Relaxed structures: I4/mcm Zr2Ni(110) on Fm-3m Be2C(111)

1 cell of Zr2Ni(110) on 3 of Be2C(111), with [1-11] along [1-21]; the film is strained by +1.2% and +0.6% in the plane and −0.9% along its normal. The learned potential PET-MAD placed the film on the substrate, for up to three pairs of terminations. DFT then relaxed up to 6 Å on each side of the interface, with the rest of the substrate held and the rest of the film rigid, and the same atoms of each slab alone.

The interface (48 Be, 24 C, 6 Ni and 12 Zr atoms), relaxed in r2SCAN+rVV10:
90
Lattice="0 5.2971 0 -4.5874 -2.6486 0 0 0 46.08" pbc="T T F"
Be -3.058 -1.764 6.947
Be -1.529 0.885 6.947
Be 0 3.534 6.947
C -4.586 -0.882 7.419
C -1.528 -0.882 7.419
C -3.057 1.766 7.419
Be -4.586 -2.647 8.041
Be -3.057 0.001 8.041
Be -1.528 2.65 8.041
Be -4.586 -0.882 9.296
Be -1.528 -0.882 9.296
Be -3.057 1.767 9.296
C -3.058 0 9.932
C 0 0 9.932
C -1.529 2.649 9.932
Be -3.058 -1.765 10.541
Be -1.529 0.883 10.541
Be 0 3.532 10.541
Be -3.058 0 11.783
Be 0 0 11.783
Be -1.529 2.649 11.783
C -3.058 -1.766 12.407
C -1.529 0.883 12.407
C 0 3.531 12.407
Be -1.529 -0.883 13.031
Be -3.058 1.766 13.031
Be 0 1.766 13.031
Be -3.058 -1.766 14.28
Be -1.529 0.883 14.28
Be 0 3.531 14.28
C -1.529 -0.883 14.904
C -3.058 1.766 14.904
C 0 1.766 14.904
Be -3.058 0 15.529
Be 0 0 15.529
Be -1.529 2.649 15.529
Be -1.529 -0.883 16.777
Be -3.058 1.766 16.777
Be 0 1.766 16.777
C -3.058 0 17.401
C 0 0 17.401
C -1.529 2.649 17.401
Be -3.058 -1.766 18.026
Be -1.529 0.883 18.026
Be 0 3.531 18.026
Be -3.058 0 19.274
Be 0 0 19.274
Be -1.529 2.649 19.274
C -3.058 -1.766 19.898
C -1.529 0.883 19.898
C 0 3.531 19.898
Be -1.529 -0.883 20.523
Be -3.058 1.766 20.523
Be 0 1.766 20.523
Be -3.064 -1.763 21.769
Be -4.582 0.885 21.769
Be -1.53 0.876 21.769
C -4.58 -0.889 22.392
C -1.53 -0.874 22.392
C -3.068 1.76 22.392
Be -3.059 0 23.02
Be -1.532 2.648 22.981
Be -0.001 5.295 23.02
Be -4.582 -0.892 24.283
Be -1.533 -0.874 24.284
Be -3.064 1.761 24.287
C -1.532 2.647 24.781
C -3.06 -0.002 24.962
C -0.002 -0.001 24.962
Be -1.528 1.01 25.492
Be -2.95 3.47 25.488
Be -0.11 3.465 25.472
Zr -3.08 0.015 27.388
Zr -4.579 2.616 27.382
Zr -1.538 2.643 28.195
Ni -3.799 -1.346 29.521
Ni -1.528 0.018 29.524
Zr -3.809 1.322 30.222
Zr -0.74 1.358 31.703
Zr -2.261 3.973 31.705
Zr -3.798 1.344 33.191
Ni -3.8 -1.306 33.961
Ni -1.506 0.019 33.959
Zr -1.505 2.668 34.739
Zr -3.051 0.042 36.266
Zr -4.554 2.642 36.265
Zr -1.509 2.67 37.68
Ni -3.806 -1.305 38.497
Ni -1.505 0.019 38.498
Zr -3.799 1.342 39.126

The strained slab of I4/mcm Zr2Ni(110) alone (6 Ni and 12 Zr atoms), relaxed in r2SCAN+rVV10:
18
Lattice="0 5.2971 0 -4.5874 -2.6486 0 0 0 25.6" pbc="T T F"
Zr -3.12 0.072 6.957
Zr -4.53 2.562 6.957
Zr -1.531 2.644 8.125
Ni -3.824 -1.331 9.022
Ni -1.53 -0.006 9.011
Zr -3.823 1.317 9.799
Zr -0.776 1.337 11.255
Zr -2.28 3.943 11.254
Zr -3.821 1.315 12.76
Ni -3.822 -1.335 13.53
Ni -1.528 -0.01 13.528
Zr -1.528 2.639 14.307
Zr -3.073 0.013 15.834
Zr -4.576 2.613 15.834
Zr -1.532 2.641 17.248
Ni -3.829 -1.334 18.065
Ni -1.528 -0.01 18.066
Zr -3.821 1.313 18.695

The interface (48 Be, 24 C, 6 Ni and 12 Zr atoms), relaxed in r2SCAN+rVV10:
90
Lattice="0 5.2971 0 -4.5874 -2.6486 0 0 0 44.8" pbc="T T F"
Be -3.058 -1.764 6.538
Be -1.529 0.885 6.538
Be 0 3.534 6.538
C -4.586 -0.882 7.011
C -1.528 -0.882 7.011
C -3.057 1.766 7.011
Be -4.586 -2.647 7.632
Be -3.057 0.001 7.632
Be -1.528 2.65 7.632
Be -4.586 -0.882 8.887
Be -1.528 -0.882 8.887
Be -3.057 1.767 8.887
C -3.058 0 9.524
C 0 0 9.524
C -1.529 2.649 9.524
Be -3.058 -1.765 10.133
Be -1.529 0.883 10.133
Be 0 3.532 10.133
Be -3.058 0 11.375
Be 0 0 11.375
Be -1.529 2.649 11.375
C -3.058 -1.766 11.999
C -1.529 0.883 11.999
C 0 3.531 11.999
Be -1.529 -0.883 12.623
Be -3.058 1.766 12.623
Be 0 1.766 12.623
Be -3.058 -1.766 13.872
Be -1.529 0.883 13.872
Be 0 3.531 13.872
C -1.529 -0.883 14.496
C -3.058 1.766 14.496
C 0 1.766 14.496
Be -3.058 0 15.12
Be 0 0 15.12
Be -1.529 2.649 15.12
Be -1.529 -0.883 16.369
Be -3.058 1.766 16.369
Be 0 1.766 16.369
C -3.058 0 16.993
C 0 0 16.993
C -1.529 2.649 16.993
Be -3.058 -1.766 17.617
Be -1.529 0.883 17.617
Be 0 3.531 17.617
Be -3.058 0 18.866
Be 0 0 18.866
Be -1.529 2.649 18.866
C -3.058 -1.766 19.49
C -1.529 0.883 19.49
C 0 3.531 19.49
Be -1.529 -0.883 20.115
Be -3.058 1.766 20.115
Be 0 1.766 20.115
Be -3.058 -1.765 21.369
Be -4.587 0.883 21.369
Be -1.528 0.883 21.355
C -4.578 -0.876 21.99
C -3.069 1.776 21.99
C -1.526 4.4 21.989
Be -3.027 0.017 22.611
Be -0.025 0.012 22.607
Be -1.532 2.622 22.607
Be -4.463 -0.811 23.918
Be -3.186 1.836 23.942
Be -1.532 4.268 23.945
Be -1.526 0.885 24.294
C -3.02 0.022 24.486
C -0.042 0.025 24.522
C -1.528 2.6 24.527
Be -3.083 -1.746 25.336
Be -4.575 0.853 25.337
Zr -1.666 0.778 26.571
Ni -1.644 3.364 27.147
Ni -4.002 2.172 27.169
Zr -3.983 -0.539 28.104
Zr -1.032 -0.588 29.469
Zr -2.548 2.034 29.463
Zr -4.081 -0.595 31.029
Ni -4.084 2.054 31.739
Ni -1.79 3.38 31.737
Zr -1.787 0.731 32.506
Zr -3.333 -1.896 34.017
Zr -0.249 3.358 34.017
Zr -1.793 0.731 35.51
Ni -4.088 2.058 36.28
Ni -1.793 3.384 36.281
Zr -4.09 -0.59 37.204
Zr -2.507 1.974 38.348
Zr -1.08 -0.497 38.365

The strained slab of I4/mcm Zr2Ni(110) alone (6 Ni and 12 Zr atoms), relaxed in r2SCAN+rVV10:
18
Lattice="0 5.2971 0 -4.5874 -2.6486 0 0 0 25.6" pbc="T T F"
Zr -1.712 0.765 6.953
Ni -4.005 2.089 7.512
Ni -1.712 3.414 7.539
Zr -4.006 -0.559 8.38
Zr -0.953 -0.542 9.783
Zr -2.469 2.072 9.783
Zr -4.005 -0.559 11.331
Ni -4.006 2.088 12.067
Ni -1.712 3.413 12.065
Zr -1.709 0.764 12.834
Zr -3.255 -1.862 14.345
Zr -0.171 3.391 14.346
Zr -1.715 0.764 15.838
Ni -4.01 2.092 16.608
Ni -1.715 3.417 16.609
Zr -4.012 -0.556 17.532
Zr -1.002 -0.463 18.693
Zr -2.429 2.008 18.676
